Relaxed point defects in Si19Te8 (R3c)

Each is one defect in a periodic cell, named by the atoms that it adds and removes. Nearby atoms may have rearranged, and its site needn't be the most stable one. Unless it was free, the lattice is the bulk crystal's, which may come from another functional.

Al in place of one Si atom (AlSi37Te16, charge +1), loosely relaxed in r2SCAN:
54
Lattice="-7.4274 4.2882 6.1393 -7.4274 -4.2882 -6.1393 0 -8.5764 6.1393" pbc="T T T"
Te -7.478 -4.282 -3.535
Si -6.588 -7.516 -2.209
Si -10.712 -3.495 -2.194
Si -5.248 -1.944 -1.808
Si -9.403 -1.821 -1.148
Si -8.367 -6.577 -0.895
Si -4.982 -4.125 -0.85
Si -7.4 -10.559 -0.47
Si -12.937 -1.34 -0.389
Si -2.112 -1.13 -0.434
Te -7.452 -4.278 -0.051
Te -5.626 -7.678 1.113
Si -9.288 -7.447 1.127
Si -9.241 -1.078 1.115
Te -5.516 -1.124 1.12
Si -3.818 -4.551 1.176
Te -11.157 -4.339 1.23
Si -7.779 -9.236 1.502
Al -2.884 -2.343 1.544
Si -11.577 -1.037 1.575
Si -7.53 -1.946 2.538
Si -5.396 -5.558 2.595
Si -9.405 -5.637 2.681
Si -7.427 -4.326 2.736
Si -2.196 -1.236 3.577
Si -7.469 -9.942 3.727
Si -12.346 -1.583 3.726
Te -9.29 1.004 4.11
Si -3.638 -8.723 4.211
Si -13.126 -5.417 4.198
Si -5.613 1.148 4.163
Te -11.196 -8.566 4.287
Te -1.98 -5.443 4.262
Si -7.204 -0.568 4.519
Te -7.386 -7.452 4.589
Si -4.597 -6.595 4.612
Si -10.771 -5.375 4.644
Te -10.169 -2.782 4.589
Te -4.743 -2.791 4.693
Te -7.103 -4.068 5.452
Si -7.456 -1.388 6.728
Si -10.087 -5.904 6.832
Si -4.832 -5.802 6.827
Si -8.328 -7.461 7.007
Si -4.17 -3.566 7.068
Si -9.704 -2.038 7.1
Te -7.5 1.065 7.643
Te -2.765 -7.045 7.666
Te -12.164 -7.043 7.768
Si -5.567 -1.918 8.067
Si -6.518 -6.552 8.266
Si -9.876 -4.084 8.303
Te -7.413 -4.252 9.106
Si -7.479 -4.329 12.126

Al in place of one Si atom (AlSi37Te16, charge -1), loosely relaxed in r2SCAN:
54
Lattice="-7.4274 4.2882 6.1393 -7.4274 -4.2882 -6.1393 0 -8.5764 6.1393" pbc="T T T"
Te -7.429 -4.308 -3.549
Si -6.597 -7.487 -2.264
Si -10.597 -3.422 -2.245
Si -5.095 -1.967 -2.223
Si -8.435 -6.637 -1.005
Si -4.961 -4.004 -0.978
Si -8.926 -2.278 -0.987
Si -7.355 -10.533 -0.46
Si -12.843 -1.226 -0.455
Si -2.05 -1.142 -0.465
Te -7.427 -4.321 -0.088
Te -5.654 -7.548 1.107
Si -9.319 -7.369 1.101
Si -3.836 -4.411 1.107
Si -9.159 -1.167 1.112
Te -11.16 -4.233 1.202
Te -5.465 -1.151 1.171
Si -7.962 -9.305 1.498
Si -2.861 -2.278 1.497
Si -11.486 -1.218 1.509
Si -9.426 -5.518 2.629
Si -5.384 -5.438 2.611
Si -7.484 -1.986 2.606
Si -7.424 -4.31 3.092
Si -12.39 -1.515 3.645
Si -7.342 -9.927 3.675
Si -2.577 -1.403 3.67
Si -3.603 -8.683 4.183
Si -13.123 -5.388 4.179
Te -9.199 1.023 4.192
Si -5.499 1.226 4.178
Te -11.174 -8.468 4.266
Te -1.937 -5.389 4.289
Te -7.328 -7.494 4.542
Te -10.226 -2.725 4.544
Si -4.78 -6.649 4.6
Si -10.791 -5.376 4.608
Te -4.698 -2.645 4.554
Si -6.861 -0.72 4.552
Te -7.421 -4.285 5.676
Si -7.422 4.274 6.127
Si -7.485 -1.364 6.724
Si -9.969 -5.793 6.752
Si -4.831 -5.692 6.772
Si -4.222 -3.436 6.959
Si -9.743 -1.95 7.007
Al -8.264 -7.486 7.051
Te -12.087 -7.039 7.606
Te -2.706 -6.926 7.621
Te -7.531 1.092 7.612
Si -9.925 -3.988 8.234
Si -5.846 -2.19 8.188
Si -6.407 -6.506 8.291
Te -7.425 -4.244 9.144

Sb in place of one Te atom (SbSi38Te15, charge -1), loosely relaxed in r2SCAN:
54
Lattice="-7.4274 4.2882 6.1393 -7.4274 -4.2882 -6.1393 0 -8.5764 6.1393" pbc="T T T"
Si -7.427 -4.281 -6.121
Te -7.393 -4.275 -3.517
Si -6.602 -7.438 -2.175
Si -10.67 -3.478 -2.235
Si -5.082 -1.94 -2.187
Si -4.316 -3.935 -1.16
Si -8.952 -2.355 -0.967
Si -8.433 -6.522 -0.927
Si -7.385 -10.524 -0.462
Si -12.869 -1.201 -0.483
Si -2.045 -1.118 -0.439
Te -7.422 -4.296 -0.052
Te -5.689 -7.536 1.108
Si -9.325 -7.392 1.105
Si -3.792 -4.403 1.129
Si -9.171 -1.126 1.092
Te -11.217 -4.266 1.203
Te -5.491 -1.117 1.223
Si -7.845 -9.221 1.504
Si -2.673 -2.34 1.543
Si -11.512 -1.123 1.492
Si -9.459 -5.527 2.605
Si -5.399 -5.367 2.632
Si -7.51 -1.924 2.619
Si -7.48 -4.271 3.025
Si -12.365 -1.479 3.646
Si -7.36 -10.017 3.677
Si -2.635 -1.459 3.729
Sb -9.289 1.054 4.088
Si -3.592 -8.67 4.194
Te -11.203 -8.443 4.237
Si -13.146 -5.375 4.186
Si -5.585 1.2 4.179
Te -1.965 -5.424 4.284
Te -4.708 -2.739 4.535
Te -7.351 -7.522 4.571
Si -4.743 -6.627 4.586
Si -10.808 -5.468 4.591
Te -10.24 -2.766 4.564
Si -7.196 -0.55 4.555
Te -7.443 -4.277 5.654
Si -9.908 -5.794 6.731
Si -7.501 -1.417 6.707
Si -4.827 -5.747 6.772
Si -4.217 -3.488 6.939
Si -8.3 -7.489 7.005
Si -9.745 -1.987 7.056
Te -12.066 -7.008 7.596
Te -2.738 -6.974 7.655
Te -7.507 1.078 7.655
Si -5.778 -2.132 8.143
Si -6.444 -6.602 8.224
Si -9.846 -4.024 8.283
Te -7.404 -4.275 9.126

Sb in place of one Te atom (SbSi38Te15, charge +1), relaxed in r2SCAN:
54
Lattice="-7.4274 4.2882 6.1393 -7.4274 -4.2882 -6.1393 0 -8.5764 6.1393" pbc="T T T"
Te -7.44 -4.239 -3.227
Si -10.663 -3.547 -2.287
Si -6.558 -7.469 -2.179
Si -5.167 -1.966 -2.093
Si -9.286 -1.955 -1.142
Si -8.394 -6.606 -0.925
Si -4.946 -4.022 -0.886
Si -7.361 -10.521 -0.528
Si -12.874 -1.315 -0.468
Sb -7.502 -4.189 -0.413
Si -2.079 -1.116 -0.411
Te -5.627 -7.536 1.081
Si -9.295 -7.437 1.102
Si -3.783 -4.403 1.149
Si -9.248 -1.101 1.088
Te -11.149 -4.319 1.189
Te -5.515 -1.043 1.235
Si -7.748 -9.197 1.458
Si -11.583 -1.008 1.548
Si -2.547 -2.401 1.565
Si -9.397 -5.601 2.646
Si -7.544 -1.936 2.555
Si -5.362 -5.366 2.651
Si -7.45 -4.278 3.093
Si -7.418 -9.938 3.666
Si -12.34 -1.504 3.716
Si -2.612 -1.523 3.751
Si -5.553 1.114 4.144
Si -3.633 -8.727 4.206
Si -13.088 -5.385 4.154
Te -1.975 -5.428 4.21
Te -9.243 1.005 4.181
Te -11.144 -8.591 4.252
Te -7.348 -7.466 4.539
Te -4.714 -2.751 4.547
Si -7.132 -0.61 4.524
Si -4.593 -6.585 4.577
Si -10.756 -5.295 4.613
Te -10.19 -2.708 4.584
Te -7.429 -4.265 5.67
Si -7.443 -1.425 6.703
Si -9.975 -5.816 6.758
Si -4.795 -5.805 6.783
Si -8.333 -7.496 6.931
Si -4.181 -3.539 6.937
Si -9.702 -1.971 7.13
Te -2.692 -7.052 7.61
Te -7.447 1.097 7.637
Te -12.136 -7.002 7.657
Si -5.533 -1.902 8.024
Si -6.405 -6.82 8.161
Si -9.883 -4.048 8.304
Te -7.38 -4.332 9.007
Si -7.427 -4.317 11.6

Sb in place of one Te atom (SbSi38Te15, atomic moments summing to 0.5 μB), loosely relaxed in r2SCAN:
54
Lattice="-7.4274 4.2882 6.1393 -7.4274 -4.2882 -6.1393 0 -8.5764 6.1393" pbc="T T T"
Si -7.421 -4.302 -6.122
Te -7.424 -4.297 -3.532
Si -6.584 -7.496 -2.25
Si -10.628 -3.465 -2.242
Si -5.094 -1.97 -2.198
Si -8.421 -6.624 -0.996
Si -4.99 -4.026 -0.964
Si -8.988 -2.233 -1.011
Si -7.368 -10.541 -0.453
Si -12.851 -1.221 -0.453
Si -2.022 -1.158 -0.475
Te -7.451 -4.305 -0.081
Te -5.676 -7.556 1.122
Si -9.308 -7.379 1.101
Si -3.837 -4.419 1.116
Si -9.151 -1.122 1.123
Te -11.131 -4.22 1.201
Te -5.454 -1.122 1.195
Si -7.912 -9.268 1.504
Si -2.892 -2.263 1.487
Si -11.498 -1.105 1.524
Si -9.423 -5.521 2.609
Si -5.384 -5.431 2.633
Si -7.475 -1.959 2.639
Si -7.431 -4.3 3.086
Si -7.347 -9.941 3.68
Si -12.377 -1.527 3.658
Si -2.598 -1.447 3.685
Sb -9.209 0.989 4.114
Si -3.578 -8.7 4.192
Si -13.125 -5.409 4.182
Si -5.545 1.206 4.186
Te -11.149 -8.478 4.274
Te -1.951 -5.408 4.281
Te -4.681 -2.709 4.548
Te -7.321 -7.493 4.582
Si -4.648 -6.613 4.595
Si -10.78 -5.448 4.586
Te -10.22 -2.742 4.553
Si -7.099 -0.577 4.559
Te -7.424 -4.286 5.676
Si -9.889 -5.793 6.728
Si -7.49 -1.358 6.734
Si -4.825 -5.71 6.766
Si -4.204 -3.457 6.941
Si -8.277 -7.486 7.013
Si -9.739 -1.966 7.022
Te -12.061 -7.02 7.609
Te -2.721 -6.946 7.648
Te -7.519 1.087 7.628
Si -6.436 -6.56 8.248
Si -5.816 -2.189 8.164
Si -9.87 -4.007 8.257
Te -7.403 -4.255 9.13

Sb in place of one Te atom (SbSi38Te15, charge +3), relaxed in r2SCAN:
54
Lattice="-7.4274 4.2882 6.1393 -7.4274 -4.2882 -6.1393 0 -8.5764 6.1393" pbc="T T T"
Sb -7.535 -4.319 -2.986
Si -6.512 -7.487 -2.199
Si -10.699 -3.509 -2.198
Si -5.186 -1.925 -1.93
Si -8.588 -7.146 -1.091
Si -9.372 -1.836 -1.131
Si -4.911 -4.012 -0.825
Si -7.29 -10.498 -0.485
Si -12.895 -1.298 -0.419
Si -2.086 -1.09 -0.411
Te -7.394 -4.268 -0.168
Te -5.556 -7.59 1.115
Si -9.24 -1.064 1.119
Si -9.245 -7.451 1.164
Si -3.751 -4.428 1.2
Te -11.117 -4.289 1.21
Te -5.459 -1.012 1.205
Si -7.692 -9.215 1.521
Si -2.59 -2.375 1.543
Si -11.577 -1.031 1.587
Si -7.49 -1.885 2.515
Si -9.367 -5.568 2.643
Si -5.366 -5.446 2.625
Si -7.408 -4.25 2.9
Si -7.452 -10.11 3.679
Si -2.388 -1.417 3.658
Si -12.305 -1.52 3.776
Si -13.039 -5.388 4.165
Te -9.297 1.038 4.153
Si -5.592 1.148 4.181
Si -3.66 -8.67 4.25
Te -11.156 -8.566 4.272
Te -1.913 -5.326 4.317
Si -7.206 -0.536 4.516
Te -7.433 -7.466 4.58
Si -4.924 -6.679 4.647
Si -10.716 -5.333 4.639
Te -10.122 -2.731 4.627
Te -4.701 -2.696 4.691
Te -7.142 -4.063 5.47
Si -7.408 -1.356 6.713
Si -10.089 -5.863 6.849
Si -4.752 -5.821 6.836
Si -8.333 -7.442 7.023
Si -4.127 -3.555 7.056
Si -9.664 -1.958 7.126
Te -7.429 1.141 7.631
Te -2.664 -7.083 7.674
Te -12.19 -7.034 7.751
Si -5.49 -1.862 8.036
Si -6.426 -6.689 8.232
Si -9.979 -4.015 8.305
Te -7.412 -4.275 8.999
Si -7.436 -4.287 11.587

Sb in place of one Te atom (SbSi38Te15, charge +2, atomic moments summing to 0.5 μB), relaxed in r2SCAN:
54
Lattice="-7.4274 4.2882 6.1393 -7.4274 -4.2882 -6.1393 0 -8.5764 6.1393" pbc="T T T"
Sb -7.5 -4.255 -3.043
Si -6.502 -7.482 -2.231
Si -10.667 -3.538 -2.215
Si -5.169 -1.924 -1.955
Si -9.354 -1.846 -1.153
Si -8.523 -7.04 -1.069
Si -4.934 -4.01 -0.838
Si -7.276 -10.483 -0.491
Si -12.88 -1.302 -0.425
Si -2.077 -1.071 -0.385
Te -7.424 -4.308 -0.219
Si -9.254 -7.457 1.147
Te -5.552 -7.542 1.144
Si -9.225 -1.081 1.113
Si -3.765 -4.403 1.195
Te -11.12 -4.307 1.186
Te -5.476 -1.036 1.22
Si -7.654 -9.183 1.508
Si -2.561 -2.378 1.561
Si -11.564 -0.996 1.574
Si -7.503 -1.913 2.543
Si -9.368 -5.572 2.638
Si -5.343 -5.348 2.709
Si -7.428 -4.249 3.062
Si -7.428 -10.109 3.653
Si -12.317 -1.496 3.743
Si -2.57 -1.519 3.74
Si -13.03 -5.386 4.145
Te -9.268 1.04 4.183
Si -5.566 1.133 4.18
Si -3.647 -8.669 4.258
Te -11.144 -8.578 4.265
Te -1.894 -5.29 4.327
Si -7.174 -0.566 4.519
Te -7.41 -7.479 4.573
Si -10.714 -5.299 4.625
Te -4.698 -2.765 4.578
Te -10.16 -2.703 4.612
Si -4.903 -6.675 4.657
Te -7.398 -4.196 5.652
Si -7.413 -1.428 6.69
Si -10.014 -5.821 6.807
Si -4.767 -5.815 6.839
Si -8.319 -7.46 7.012
Si -4.142 -3.55 6.966
Si -9.683 -1.946 7.127
Te -7.428 1.124 7.616
Te -2.664 -7.078 7.664
Te -12.153 -7.006 7.742
Si -5.494 -1.886 8.016
Si -6.429 -6.69 8.244
Si -9.989 -4.006 8.305
Te -7.416 -4.279 9.024
Si -7.419 -4.28 11.606

Ga in place of one Si atom (GaSi37Te16, charge +1), relaxed in r2SCAN:
54
Lattice="-7.4274 4.2882 6.1393 -7.4274 -4.2882 -6.1393 0 -8.5764 6.1393" pbc="T T T"
Te -7.463 -4.306 -3.579
Si -6.549 -7.53 -2.26
Si -10.679 -3.488 -2.252
Si -5.181 -1.997 -2.076
Si -9.314 -1.896 -1.143
Si -8.437 -6.752 -1.029
Si -5.023 -4.083 -0.898
Si -7.365 -10.542 -0.499
Si -12.898 -1.342 -0.396
Si -2.114 -1.172 -0.442
Te -7.49 -4.331 -0.122
Te -5.594 -7.625 1.077
Si -9.282 -7.435 1.099
Si -3.809 -4.454 1.134
Si -9.208 -1.11 1.096
Te -5.483 -1.099 1.117
Te -11.16 -4.337 1.204
Si -7.78 -9.235 1.467
Si -3.087 -2.214 1.49
Si -11.53 -1.104 1.565
Si -7.509 -1.962 2.547
Si -5.373 -5.517 2.58
Si -9.397 -5.612 2.651
Si -7.413 -4.331 2.679
Si -2.187 -1.257 3.45
Si -7.426 -9.928 3.682
Si -12.324 -1.579 3.721
Si -3.65 -8.714 4.201
Si -13.08 -5.415 4.183
Te -9.286 0.982 4.171
Si -5.571 1.168 4.158
Te -11.141 -8.591 4.289
Te -1.93 -5.344 4.288
Te -7.386 -7.466 4.533
Si -7.133 -0.583 4.523
Si -4.86 -6.693 4.616
Si -10.742 -5.307 4.635
Te -10.138 -2.728 4.596
Te -4.775 -2.744 4.703
Te -7.092 -4.118 5.432
Si -7.422 -1.349 6.737
Si -10.063 -5.837 6.814
Si -4.832 -5.79 6.813
Ga -8.319 -7.449 7.08
Si -4.16 -3.563 7.053
Si -9.668 -1.958 7.12
Te -2.729 -7.003 7.62
Te -7.475 1.088 7.611
Te -12.133 -7.063 7.679
Si -5.557 -1.935 8.074
Si -6.485 -6.497 8.301
Si -9.915 -4.027 8.291
Te -7.425 -4.219 9.131
Si -7.468 -4.334 12.093

Ga in place of one Si atom (GaSi37Te16, atomic moments summing to 0.6 μB), relaxed in r2SCAN:
54
Lattice="-7.4274 4.2882 6.1393 -7.4274 -4.2882 -6.1393 0 -8.5764 6.1393" pbc="T T T"
Te -7.42 -4.26 -3.585
Si -6.598 -7.475 -2.238
Si -10.607 -3.434 -2.196
Si -5.083 -1.963 -2.199
Si -8.437 -6.592 -0.976
Si -4.974 -4.022 -0.956
Si -8.94 -2.247 -0.977
Si -7.382 -10.518 -0.461
Si -12.863 -1.214 -0.466
Si -2.053 -1.122 -0.469
Te -7.429 -4.288 -0.073
Te -5.72 -7.574 1.115
Si -9.341 -7.369 1.108
Si -3.862 -4.435 1.122
Si -9.162 -1.102 1.121
Te -11.097 -4.17 1.178
Te -5.554 -1.04 1.214
Si -7.94 -9.27 1.505
Ga -2.858 -2.278 1.504
Si -11.502 -1.151 1.508
Si -9.438 -5.507 2.603
Si -5.406 -5.464 2.589
Si -7.518 -1.944 2.634
Si -7.436 -4.299 3.041
Si -7.344 -9.942 3.675
Si -12.369 -1.524 3.66
Si -2.608 -1.406 3.721
Si -3.569 -8.688 4.159
Te -11.174 -8.46 4.249
Si -13.143 -5.391 4.18
Te -9.153 1.047 4.161
Si -5.519 1.21 4.178
Te -1.961 -5.393 4.251
Te -10.21 -2.746 4.542
Te -7.324 -7.492 4.562
Si -4.631 -6.594 4.565
Si -10.799 -5.449 4.576
Te -4.725 -2.657 4.593
Si -6.869 -0.726 4.591
Te -7.426 -4.283 5.633
Si -9.91 -5.804 6.72
Si -4.822 -5.723 6.755
Si -7.502 -1.326 6.771
Si -8.272 -7.484 6.975
Si -4.254 -3.443 6.998
Si -9.761 -1.954 6.997
Te -12.064 -7.034 7.622
Te -7.463 1.098 7.626
Te -2.703 -6.95 7.658
Si -6.4 -6.677 8.199
Si -9.856 -4 8.233
Si -5.932 -2.281 8.234
Te -7.412 -4.32 9.12
Si -7.435 -4.283 12.229

Ga in place of one Si atom (GaSi37Te16, charge -1), relaxed in r2SCAN:
54
Lattice="-7.4274 4.2882 6.1393 -7.4274 -4.2882 -6.1393 0 -8.5764 6.1393" pbc="T T T"
Te -7.426 -4.306 -3.547
Si -6.589 -7.492 -2.27
Si -10.601 -3.42 -2.25
Si -5.087 -1.974 -2.224
Si -8.439 -6.656 -1.018
Si -4.96 -4.01 -0.975
Si -8.926 -2.273 -0.995
Si -7.349 -10.53 -0.465
Si -12.844 -1.231 -0.454
Si -2.055 -1.132 -0.449
Te -7.432 -4.324 -0.094
Te -5.661 -7.552 1.111
Si -9.316 -7.377 1.095
Si -3.836 -4.413 1.113
Si -9.15 -1.153 1.106
Te -11.15 -4.231 1.202
Te -5.46 -1.136 1.166
Si -7.938 -9.294 1.495
Si -2.922 -2.251 1.498
Si -11.481 -1.199 1.51
Si -9.419 -5.525 2.622
Si -5.388 -5.442 2.614
Si -7.482 -1.981 2.606
Si -7.425 -4.309 3.083
Si -12.383 -1.519 3.646
Si -7.334 -9.929 3.671
Si -2.58 -1.401 3.669
Si -3.6 -8.684 4.183
Si -13.11 -5.392 4.179
Te -9.201 1.024 4.227
Si -5.508 1.225 4.17
Te -11.177 -8.467 4.267
Te -1.923 -5.375 4.289
Te -7.35 -7.499 4.549
Te -10.219 -2.727 4.545
Si -4.829 -6.677 4.598
Si -10.777 -5.384 4.605
Te -4.698 -2.649 4.556
Si -6.871 -0.714 4.556
Te -7.421 -4.286 5.671
Si -7.419 4.276 6.132
Si -9.94 -5.789 6.748
Si -7.478 -1.352 6.733
Si -4.847 -5.705 6.762
Si -4.221 -3.45 6.957
Si -9.734 -1.947 7.012
Ga -8.298 -7.489 7.093
Te -12.067 -7.038 7.602
Te -2.71 -6.926 7.617
Te -7.521 1.097 7.609
Si -9.91 -3.988 8.239
Si -5.832 -2.189 8.184
Si -6.431 -6.52 8.276
Te -7.423 -4.243 9.14

Bi in place of one Si atom (BiSi37Te16, charge +1), loosely relaxed in r2SCAN:
54
Lattice="-7.4274 4.2882 6.1393 -7.4274 -4.2882 -6.1393 0 -8.5764 6.1393" pbc="T T T"
Te -7.432 -4.288 -3.556
Si -6.597 -7.47 -2.259
Si -10.606 -3.448 -2.315
Si -5.112 -1.948 -2.164
Si -8.947 -2.317 -1.082
Si -8.431 -6.612 -1.005
Si -4.98 -3.998 -0.961
Si -7.374 -10.517 -0.481
Si -12.863 -1.196 -0.455
Si -2.042 -1.103 -0.459
Te -7.414 -4.325 -0.094
Si -7.428 -12.849 -0.006
Te -5.641 -7.546 1.121
Si -9.305 -7.377 1.085
Si -3.831 -4.381 1.1
Te -10.882 -4.149 1.18
Si -9.46 -1.849 1.172
Te -5.51 -1.188 1.155
Si -8.005 -9.334 1.485
Si -2.732 -2.323 1.491
Si -11.605 -0.949 1.551
Si -5.34 -5.431 2.603
Si -7.493 -2.05 2.596
Si -9.324 -5.603 2.67
Si -7.375 -4.348 3.131
Si -7.344 -9.909 3.659
Si -12.388 -1.505 3.675
Si -2.577 -1.418 3.652
Si -3.609 -8.677 4.202
Si -13.14 -5.381 4.156
Te -9.181 1.028 4.224
Si -5.483 1.212 4.219
Te -11.16 -8.458 4.265
Te -1.957 -5.372 4.259
Te -7.306 -7.468 4.474
Si -10.805 -5.446 4.549
Te -10.235 -2.736 4.529
Te -4.709 -2.62 4.533
Si -6.884 -0.722 4.535
Si -4.68 -6.594 4.584
Te -7.426 -4.295 5.705
Si -9.952 -5.655 6.703
Si -4.819 -5.62 6.733
Si -7.505 -1.353 6.716
Si -4.223 -3.36 6.955
Si -9.763 -1.92 6.974
Bi -8.302 -7.674 7.237
Te -12.081 -6.943 7.613
Te -2.714 -6.919 7.581
Te -7.513 1.104 7.606
Si -9.977 -3.915 8.244
Si -5.947 -2.27 8.216
Si -6.274 -6.377 8.365
Te -7.463 -4.217 9.157

Bi in place of one Si atom (BiSi37Te16, charge -1), loosely relaxed in r2SCAN:
54
Lattice="-7.4274 4.2882 6.1393 -7.4274 -4.2882 -6.1393 0 -8.5764 6.1393" pbc="T T T"
Te -7.433 -4.311 -3.532
Si -6.602 -7.506 -2.276
Si -10.629 -3.424 -2.178
Si -5.11 -1.981 -2.194
Si -5.025 -4.064 -0.969
Si -9.109 -2.021 -1.034
Si -8.281 -6.564 -0.822
Si -1.923 -1.099 -0.705
Si -12.887 -1.281 -0.452
Si -7.38 -10.538 -0.438
Te -7.441 -4.231 -0.042
Si -14.82 -0.008 0.014
Te -5.949 -0.949 0.989
Te -5.701 -7.593 1.112
Si -9.309 -7.389 1.139
Si -3.892 -4.601 1.058
Te -11.129 -4.205 1.221
Si -9.201 -1.065 1.151
Si -7.88 -9.245 1.513
Bi -3.206 -2.024 1.479
Si -11.533 -1.197 1.505
Si -9.424 -5.533 2.625
Si -5.401 -5.497 2.612
Si -7.601 -1.983 2.663
Si -7.426 -4.324 3.065
Si -12.415 -1.533 3.633
Si -7.366 -9.908 3.697
Si -2.47 -1.361 3.936
Si -3.592 -8.696 4.091
Te -9.125 1.023 4.1
Si -13.14 -5.414 4.181
Te -1.956 -5.429 4.242
Si -5.551 1.188 4.15
Te -11.144 -8.541 4.279
Te -7.373 -7.437 4.512
Te -10.21 -2.759 4.485
Si -4.5 -6.555 4.573
Si -10.787 -5.431 4.586
Te -4.656 -2.644 4.601
Si -6.798 -0.794 4.578
Te -7.406 -4.302 5.653
Si -9.932 -5.845 6.721
Si -4.832 -5.724 6.765
Si -7.471 -1.338 6.756
Si -9.725 -2.006 6.93
Si -8.25 -7.498 6.96
Si -4.221 -3.46 7.01
Te -12.092 -7.034 7.612
Te -7.462 1.077 7.599
Te -2.746 -7.011 7.655
Si -6.466 -6.562 8.224
Si -9.945 -4.019 8.16
Si -5.899 -2.28 8.219
Te -7.427 -4.274 9.116

Bi in place of one Si atom (BiSi37Te16, atomic moments summing to 0.4 μB), relaxed in r2SCAN:
54
Lattice="-7.4274 4.2882 6.1393 -7.4274 -4.2882 -6.1393 0 -8.5764 6.1393" pbc="T T T"
Te -7.443 -4.297 -3.547
Si -6.539 -7.505 -2.303
Si -10.608 -3.488 -2.289
Si -5.146 -1.968 -2.075
Si -9.29 -1.907 -1.182
Si -8.375 -6.682 -1.015
Si -5.04 -4.051 -0.905
Si -7.306 -10.529 -0.476
Si -2.026 -1.1 -0.495
Si -12.886 -1.316 -0.369
Te -7.434 -4.352 -0.079
Si -9.272 -7.424 1.076
Si -3.78 -4.358 1.092
Te -5.401 -1.133 1.056
Te -5.503 -7.535 1.191
Te -10.908 -4.196 1.16
Si -9.486 -1.92 1.174
Si -2.927 -2.187 1.433
Si -8.118 -9.471 1.498
Si -11.589 -0.942 1.582
Si -7.476 -2.037 2.545
Si -9.301 -5.617 2.638
Si -5.27 -5.351 2.656
Si -7.359 -4.342 3.054
Si -2.473 -1.416 3.614
Si -7.391 -9.958 3.666
Si -12.372 -1.515 3.695
Si -3.66 -8.694 4.224
Si -13.065 -5.396 4.158
Si -5.483 1.168 4.209
Te -11.099 -8.591 4.321
Te -1.884 -5.373 4.286
Te -9.181 0.963 4.263
Te -7.342 -7.479 4.464
Te -10.178 -2.685 4.527
Te -4.669 -2.617 4.511
Si -6.947 -0.702 4.514
Si -4.82 -6.66 4.611
Si -10.72 -5.317 4.551
Te -7.427 -4.291 5.689
Si -9.86 -5.577 6.698
Si -4.834 -5.625 6.73
Si -7.434 -1.35 6.738
Si -4.183 -3.375 6.911
Si -9.703 -1.88 7.008
Bi -8.299 -7.669 7.322
Te -2.735 -6.961 7.565
Te -7.444 1.098 7.583
Te -12.037 -6.952 7.66
Si -10.424 -3.83 8.129
Si -5.89 -2.314 8.234
Si -6.263 -6.312 8.416
Te -7.454 -4.19 9.158
Si -7.392 -4.29 12.23

As in place of one Te atom (AsSi38Te15, charge -1), loosely relaxed in r2SCAN:
54
Lattice="-7.4274 4.2882 6.1393 -7.4274 -4.2882 -6.1393 0 -8.5764 6.1393" pbc="T T T"
Te -7.399 -4.281 -3.533
Si -10.718 -3.509 -2.248
Si -5.093 -1.945 -2.18
Si -6.587 -7.417 -2.126
Si -4.179 -3.909 -1.197
Si -8.992 -2.358 -0.994
Si -8.443 -6.494 -0.918
Si -7.416 -10.552 -0.477
Si -12.895 -1.209 -0.505
Si -2.034 -1.238 -0.486
Te -7.449 -4.276 -0.054
Si -0.032 -0.028 -0.013
Te -5.706 -7.541 1.092
Si -9.329 -7.408 1.096
Si -3.784 -4.406 1.116
Si -9.214 -1.136 1.057
Te -11.236 -4.317 1.199
Te -5.548 -1.096 1.265
Si -7.819 -9.209 1.483
Si -11.549 -1.079 1.474
Si -2.597 -2.39 1.552
Si -9.459 -5.562 2.62
Si -5.396 -5.351 2.632
Si -7.585 -1.896 2.629
Si -7.498 -4.258 3.028
Si -12.351 -1.456 3.646
Si -7.378 -10.018 3.666
Si -2.654 -1.482 3.724
Si -3.583 -8.703 4.189
Te -11.219 -8.459 4.222
Si -13.168 -5.382 4.176
Te -2.001 -5.418 4.248
As -9.339 1.076 4.184
Si -5.645 1.185 4.164
Te -7.345 -7.524 4.537
Te -4.726 -2.752 4.534
Si -7.402 -0.442 4.544
Si -4.552 -6.56 4.565
Si -10.833 -5.515 4.587
Te -10.256 -2.79 4.566
Te -7.451 -4.275 5.658
Si -9.918 -5.814 6.72
Si -7.515 -1.463 6.661
Si -4.85 -5.766 6.767
Si -8.316 -7.52 6.911
Si -4.222 -3.513 6.941
Si -9.758 -2.012 7.074
Te -12.082 -7.008 7.599
Te -2.766 -7.004 7.655
Te -7.498 1.053 7.681
Si -5.696 -2.01 8.068
Si -6.475 -6.676 8.184
Si -9.831 -4.062 8.286
Te -7.413 -4.317 9.106

As in place of one Te atom (AsSi38Te15, charge +1), loosely relaxed in r2SCAN:
54
Lattice="-7.4274 4.2882 6.1393 -7.4274 -4.2882 -6.1393 0 -8.5764 6.1393" pbc="T T T"
Te -7.464 -4.314 -3.551
Si -6.604 -7.488 -2.197
Si -10.601 -3.397 -2.178
Si -5.15 -1.989 -2.116
Si -8.344 -6.451 -0.896
Si -5.153 -4.066 -0.888
Si -8.825 -2.42 -0.882
Si -12.853 -1.218 -0.453
Si -2.061 -1.198 -0.469
Si -7.426 -10.549 -0.44
As -7.435 -4.318 -0.065
Te -5.633 -7.628 1.116
Si -9.313 -7.362 1.11
Si -3.843 -4.434 1.094
Si -9.142 -1.096 1.095
Te -11.133 -4.195 1.178
Te -5.424 -1.064 1.164
Si -8.044 -9.346 1.54
Si -2.934 -2.262 1.496
Si -11.482 -1.261 1.536
Si -7.397 -4.293 2.493
Si -9.423 -5.516 2.607
Si -5.364 -5.515 2.553
Si -7.451 -1.913 2.573
Si -2.231 -1.229 3.508
Si -7.386 -9.886 3.749
Si -12.328 -1.577 3.73
Te -9.172 1.004 4.15
Si -3.607 -8.727 4.187
Te -11.206 -8.428 4.249
Si -13.162 -5.397 4.225
Si -5.525 1.229 4.165
Te -1.991 -5.418 4.252
Te -7.369 -7.426 4.555
Si -4.55 -6.567 4.578
Si -10.802 -5.503 4.59
Te -10.158 -2.775 4.55
Si -6.989 -0.614 4.567
Te -4.782 -2.649 4.731
Te -7.039 -4.094 5.393
Si -10.062 -5.879 6.796
Si -4.839 -5.688 6.758
Si -7.5 -1.346 6.753
Si -8.286 -7.447 6.962
Si -9.745 -1.968 7.003
Si -4.215 -3.453 7.115
Te -12.115 -7.099 7.683
Te -2.735 -6.918 7.665
Te -7.522 1.073 7.657
Si -6.446 -6.563 8.22
Si -9.932 -4.013 8.23
Si -5.92 -2.24 8.251
Te -7.453 -4.296 9.121
Si -7.46 -4.328 12.214
